Relaxed crystal structures

Pr5Ge3O13 (P63/m), relaxed in HSE06:
{"group": "P6_3/m", "cell": {"a": 9.888, "c": 7.224}, "sites": [["Pr", "4f", "1/3", "2/3", 0.0012], ["Pr", "6h", 0.0061, 0.2379, 0.25], ["Ge", "6h", 0.3986, 0.3717, 0.25], ["O", "2a", 0, 0, 0.25], ["O", "6h", 0.1761, 0.6894, 0.25], ["O", "6h", 0.5256, 0.1295, 0.25], ["O", "12i", 0.0974, 0.3424, 0.5587]]}

SrTiGeO5 (P21/c), relaxed in HSE06:
{"group": "P2_1/c", "cell": {"a": 6.825, "b": 9.06, "c": 7.262, "beta": 113.95}, "sites": [["Sr", "4e", 0.253, 0.0781, 0.2447], ["Ti", "4e", 0.2492, 0.7468, 0.984], ["Ge", "4e", 0.2488, 0.0637, 0.7478], ["O", "4e", 0.0535, 0.1854, 0.5878], ["O", "4e", 0.1524, 0.5456, 0.3932], ["O", "4e", 0.251, 0.6918, 0.7518], ["O", "4e", 0.344, 0.5437, 0.1004], ["O", "4e", 0.4453, 0.1829, 0.9118]]}

CaTiGeO5 (P21/c), relaxed in HSE06:
{"group": "P2_1/c", "cell": {"a": 6.703, "b": 8.867, "c": 7.188, "beta": 114.22}, "sites": [["Ca", "4e", 0.2503, 0.0751, 0.2447], ["Ti", "4e", 0.2505, 0.7462, 0.9858], ["Ge", "4e", 0.249, 0.0683, 0.748], ["O", "4e", 0.057, 0.1934, 0.5819], ["O", "4e", 0.1481, 0.5419, 0.3928], ["O", "4e", 0.2489, 0.6836, 0.7509], ["O", "4e", 0.3529, 0.5406, 0.105], ["O", "4e", 0.4408, 0.1931, 0.9151]]}

LaGeBO5 (P31), relaxed in HSE06:
{"group": "P3_1", "cell": {"a": 7.014, "c": 6.847}, "sites": [["La", "3a", 0.0019, 0.4123, 0], ["Ge", "3a", 0.4192, 0.0047, 0.1666], ["B", "3a", 0.0146, 0.8992, 0.9712], ["O", "3a", 0.0165, 0.0595, 0.1064], ["O", "3a", 0.1409, 0.6113, 0.6729], ["O", "3a", 0.1545, 0.3473, 0.3432], ["O", "3a", 0.3251, 0.1404, 0.3252], ["O", "3a", 0.5461, 0.3897, 0.6569]]}

Ca3Bi2Ge3O12 (Ia-3d), relaxed in HSE06:
{"group": "Ia-3d", "cell": {"a": 12.996}, "sites": [["Ca", "24c", 0.125, 0, 0.25], ["Bi", "16a", 0, 0, 0], ["Ge", "24d", 0.375, 0, 0.25], ["O", "96h", 0.0367, 0.0592, 0.6649]]}

KGeTaO5 (C2/c), relaxed in HSE06:
{"group": "C2/c", "cell": {"a": 7.08, "b": 9.211, "c": 7.509, "beta": 115.81}, "sites": [["K", "4e", 0, 0.3286, 0.25], ["Ge", "4e", 0, 0.6876, 0.25], ["Ta", "4a", 0, 0, 0], ["O", "4e", 0, 0.0536, 0.25], ["O", "8f", 0.0836, 0.2018, 0.6071], ["O", "8f", 0.2043, 0.4292, 0.8984]]}
